Relaxed structures: Be4CdTe5

In Be4CdTe5, every Cd atom was replaced by Mg, Zn or Hg. Each began in the structure of Be4CdTe5, and the atoms and the lattice relaxed within its symmetry.

Be4CdTe5 (I-4m2), relaxed in r2SCAN (VASP):
{"group": "I-4m2", "cell": {"a": 4.096, "c": 29.723}, "sites": [["Be", "4e", 0, 0, 0.2033], ["Be", "4e", 0, 0, 0.3905], ["Cd", "2a", 0, 0, 0], ["Te", "2c", 0, 0.5, 0.25], ["Te", "4f", 0, 0.5, 0.0637], ["Te", "4f", 0, 0.5, 0.6565]]}

Be4CdTe5 (I-4m2), relaxed in PBEsol (VASP):
{"group": "I-4m2", "cell": {"a": 4.06, "c": 29.432}, "sites": [["Be", "4e", 0, 0, 0.2033], ["Be", "4e", 0, 0, 0.3905], ["Cd", "2a", 0, 0, 0], ["Te", "2c", 0, 0.5, 0.25], ["Te", "4f", 0, 0.5, 0.0638], ["Te", "4f", 0, 0.5, 0.6565]]}

Be4MgTe5 (I-4m2), relaxed in PBEsol (VASP) (doubtful: two programs disagree under PBEsol):
{"group": "I-4m2", "cell": {"a": 4.047, "c": 29.434}, "sites": [["Be", "4e", 0, 0, 0.2031], ["Be", "4e", 0, 0, 0.3908], ["Mg", "2a", 0, 0, 0], ["Te", "2c", 0, 0.5, 0.25], ["Te", "4f", 0, 0.5, 0.0628], ["Te", "4f", 0, 0.5, 0.6563]]}

Be4ZnTe5 (I-4m2), relaxed in PBEsol (VASP):
{"group": "I-4m2", "cell": {"a": 4.029, "c": 28.622}, "sites": [["Be", "4e", 0, 0, 0.2016], ["Be", "4e", 0, 0, 0.3953], ["Te", "2c", 0, 0.5, 0.25], ["Te", "4f", 0, 0.5, 0.0569], ["Te", "4f", 0, 0.5, 0.6532], ["Zn", "2a", 0, 0, 0]]}

Be4HgTe5 (I-4m2), relaxed in r2SCAN (VASP) (doubtful: two programs disagree under PBEsol):
{"group": "I-4m2", "cell": {"a": 4.099, "c": 29.727}, "sites": [["Be", "4e", 0, 0, 0.2033], ["Be", "4e", 0, 0, 0.3905], ["Hg", "2a", 0, 0, 0], ["Te", "2c", 0, 0.5, 0.25], ["Te", "4f", 0, 0.5, 0.0641], ["Te", "4f", 0, 0.5, 0.6565]]}

Be4MgTe5 (I-4m2), held on the lattice of Be4CdTe5, relaxed in r2SCAN (VASP):
{"group": "I-4m2", "cell": {"a": 4.096, "c": 29.724}, "sites": [["Be", "4e", 0, 0, 0.2029], ["Be", "4e", 0, 0, 0.3914], ["Mg", "2a", 0, 0, 0], ["Te", "2c", 0, 0.5, 0.25], ["Te", "4f", 0, 0.5, 0.0619], ["Te", "4f", 0, 0.5, 0.6559]]}

Be4MgTe5 (I-4m2), held on the lattice of Be4CdTe5, relaxed in PBEsol (VASP):
{"group": "I-4m2", "cell": {"a": 4.06, "c": 29.432}, "sites": [["Be", "4e", 0, 0, 0.2031], ["Be", "4e", 0, 0, 0.3908], ["Mg", "2a", 0, 0, 0], ["Te", "2c", 0, 0.5, 0.25], ["Te", "4f", 0, 0.5, 0.0628], ["Te", "4f", 0, 0.5, 0.6563]]}
